Relaxed crystal structures

GeSbAsSe5 (R3m), relaxed in r2SCAN+rVV10:
{"group": "R3m", "cell": {"a": 3.775, "c": 46.681}, "sites": [["Ge", "3a", 0, 0, 0], ["Sb", "3a", 0, 0, 0.1288], ["As", "3a", 0, 0, 0.2585], ["Se", "3a", 0, 0, 0.363], ["Se", "3a", 0, 0, 0.4984], ["Se", "3a", 0, 0, 0.6285], ["Se", "3a", 0, 0, 0.7593], ["Se", "3a", 0, 0, 0.8937]]}

GeSbAsSe5 (C2), relaxed in r2SCAN+rVV10:
{"group": "C2", "cell": {"a": 18.575, "b": 3.856, "c": 19.567, "beta": 141.61}, "sites": [["Ge", "4c", 0.2662, 0, 0.7522], ["Sb", "4c", 0.2892, 0.5049, 0.9441], ["As", "4c", 0.2716, 0.5828, 0.5929], ["Se", "4c", 0.3965, 0.5031, 0.8468], ["Se", "4c", 0.1529, 0.0064, 0.7678], ["Se", "4c", 0.3899, 0.0045, 0.1087], ["Se", "4c", 0.1431, -0.0007, 0.5654], ["Se", "4c", 0.3828, 0.0222, 0.603]]}

GeSbAsSe5 (C2/m), relaxed in r2SCAN+rVV10:
{"group": "C2/m", "cell": {"a": 14.542, "b": 3.851, "c": 15.458, "beta": 93}, "sites": [["Ge", "4i", 0.0725, 0, 0.2554], ["Sb", "4i", 0.293, 0, 0.9004], ["As", "4i", 0.305, 0, 0.5828], ["Se", "4i", 0.0564, 0, 0.1048], ["Se", "4i", 0.1451, 0, 0.5271], ["Se", "4i", 0.2326, 0, 0.2975], ["Se", "4i", 0.3411, 0, 0.0647], ["Se", "4i", 0.4992, 0, 0.3214]]}

GeSbAsSe5 (C2), relaxed in r2SCAN+rVV10:
{"group": "C2", "cell": {"a": 14.282, "b": 3.893, "c": 15.813, "beta": 90.59}, "sites": [["Ge", "4c", 0.4381, 0.5, 0.7596], ["Sb", "4c", 0.3229, -0.0014, 0.5833], ["As", "4c", 0.3011, 0.1381, 0.9167], ["Se", "4c", 0.4411, 0.5301, 0.9072], ["Se", "4c", 0.2796, 0.4901, 0.7128], ["Se", "4c", 0.5218, -0.0047, 0.7038], ["Se", "4c", 0.1683, 0.5536, 0.9353], ["Se", "4c", 0.355, 0.4922, 0.4547]]}

GeSbAsSe5 (Pnn2), relaxed in r2SCAN+rVV10:
{"group": "Pnn2", "cell": {"a": 11.726, "b": 19.343, "c": 3.839}, "sites": [["Ge", "4c", 0.2493, 0.9326, 0], ["Sb", "4c", 0.3079, 0.1036, 0.5151], ["As", "4c", 0.2333, 0.7699, 0.5458], ["Se", "4c", 0.3774, 0.9208, 0.5028], ["Se", "4c", 0.1569, 0.0405, 0.0105], ["Se", "4c", 0.4211, 0.1879, 0.0146], ["Se", "4c", 0.114, 0.8437, -0.0094], ["Se", "4c", 0.3471, 0.6986, -0.002]]}

GeSbAsSe5 (Pnma), relaxed in r2SCAN+rVV10:
{"group": "Pnma", "cell": {"a": 13.247, "b": 3.843, "c": 16.664}, "sites": [["Ge", "4c", 0.1619, 0.75, 0.2316], ["Sb", "4c", 0.0248, 0.25, 0.3973], ["As", "4c", 0.0475, 0.25, 0.0798], ["Se", "4c", 0.1853, 0.75, 0.3703], ["Se", "4c", 0.1191, 0.75, 0.9841], ["Se", "4c", -0.0094, 0.75, 0.1929], ["Se", "4c", 0.1089, 0.25, 0.538], ["Se", "4c", 0.2476, 0.25, 0.1719]]}

GeSbAsSe5 (P212121), relaxed in r2SCAN+rVV10:
{"group": "P2_12_12_1", "cell": {"a": 14.886, "b": 3.855, "c": 14.837}, "sites": [["Ge", "4a", 0.2087, 0.7419, 0.5188], ["As", "4a", 0.0643, 0.341, 0.6687], ["Sb", "4a", 0.0919, 0.2469, 0.3194], ["Se", "4a", 0.1987, 0.7597, 0.6782], ["Se", "4a", 0.0831, 0.7383, 0.1812], ["Se", "4a", 1.0596, 0.7365, 0.4633], ["Se", "4a", 0.0635, 0.2806, 0.8297], ["Se", "4a", 0.2908, 0.2388, 0.4616]]}

GeSbAsSe5 (P21), relaxed in r2SCAN+rVV10:
{"group": "P2_1", "cell": {"a": 18.131, "b": 3.864, "c": 19.402, "beta": 140.07}, "sites": [["Ge", "2a", 0.0024, 0.0053, 0.7363], ["Sb", "2a", 0.0386, 0.5134, 0.9415], ["As", "2a", 0.0028, 0.5645, 0.5787], ["Se", "2a", 0.1309, 0.509, 0.8207], ["Se", "2a", 0.9025, 0.0167, 0.7704], ["Se", "2a", 0.1394, 0.016, 0.1047], ["Se", "2a", 0.8718, -0.0126, 0.5506], ["Se", "2a", 0.1331, 0.0066, 0.6116], ["Ge", "2a", 0.5346, 0.5, 0.7837], ["As", "2a", 0.5219, 0.072, 0.9386], ["Sb", "2a", 0.5609, 0.0096, 0.6249], ["Se", "2a", 0.6628, 0.0029, 0.8837], ["Se", "2a", 0.4032, 0.49, 0.7817], ["Se", "2a", 0.6338, 0.5061, 0.0931], ["Se", "2a", 0.427, 0.5153, 0.6057], ["Se", "2a", 0.6332, 0.5138, 0.5807]]}

GeSbAsSe5 (Pna21), relaxed in r2SCAN+rVV10:
{"group": "Pna2_1", "cell": {"a": 14.892, "b": 14.826, "c": 3.853}, "sites": [["Ge", "4a", 0.2085, 0.269, 0.742], ["As", "4a", 0.0646, 0.4188, 0.331], ["Sb", "4a", 0.0918, 0.0695, 0.2362], ["Se", "4a", 0.1988, 0.4286, 0.7528], ["Se", "4a", 0.0831, 0.9312, 0.7331], ["Se", "4a", 0.0595, 0.2135, 0.7328], ["Se", "4a", 0.0632, 0.58, 0.2713], ["Se", "4a", 0.2905, 0.2117, 0.2399]]}

GeSbAsSe5 (P21), relaxed in r2SCAN+rVV10:
{"group": "P2_1", "cell": {"a": 14.693, "b": 15.087, "c": 3.864, "beta": 89.21}, "sites": [["Ge", "2a", 0.5106, 0.209, 0.4942], ["As", "2a", 0.6616, 0.0672, 0.0785], ["Sb", "2a", 0.3118, 0.092, 0.0143], ["Se", "2a", 0.6707, 0.1998, 0.498], ["Se", "2a", 0.1711, 0.0817, 0.5124], ["Se", "2a", 0.4545, 0.0608, 0.4931], ["Se", "2a", 0.8246, 0.0737, 0.0146], ["Se", "2a", 0.4538, 0.2902, 0.9952], ["Ge", "2a", 0.9892, 0.7911, 0.9958], ["Sb", "2a", 0.8401, 0.9382, 0.5206], ["As", "2a", 0.1754, 0.9226, 0.5458], ["Se", "2a", 0.8273, 0.7946, 0.0058], ["Se", "2a", 0.3038, 0.9195, -0.008], ["Se", "2a", 0.0394, 0.9407, 0.9982], ["Se", "2a", 0.6639, 0.9406, 0.5109], ["Se", "2a", 0.0517, 0.7146, 0.493]]}

GeSbAsSe5 (P21/c), relaxed in r2SCAN+rVV10:
{"group": "P2_1/a", "cell": {"a": 14.926, "b": 14.793, "c": 3.831, "beta": 89.83}, "sites": [["Ge", "4e", 0.2087, 0.2698, 0.7469], ["As", "4e", 0.0659, 0.4188, 0.2711], ["Sb", "4e", 0.0923, 0.0691, 0.2498], ["Se", "4e", 0.199, 0.4297, 0.7432], ["Se", "4e", 0.0824, 0.9304, 0.7477], ["Se", "4e", 0.0601, 0.2141, 0.7472], ["Se", "4e", 0.0612, 0.5809, 0.2534], ["Se", "4e", 0.2908, 0.212, 0.2449]]}

GeSbAsSe5 (P-1), relaxed in r2SCAN+rVV10:
{"group": "P-1", "cell": {"a": 7.244, "b": 7.55, "c": 8.769, "alpha": 101.3, "beta": 102.38, "gamma": 106.79}, "sites": [["Ge", "2i", 0.1506, 0.1642, 0.4592], ["Sb", "2i", 0.3867, 0.1988, 0.8759], ["As", "2i", 0.2201, 0.6442, 0.7186], ["Se", "2i", 0.0388, 0.2315, 0.2103], ["Se", "2i", 0.0996, 0.8269, 0.4023], ["Se", "2i", 0.2512, 0.5587, 0.976], ["Se", "2i", 0.4727, 0.3521, 0.6326], ["Se", "2i", 0.4652, 0.089, 0.2036]]}
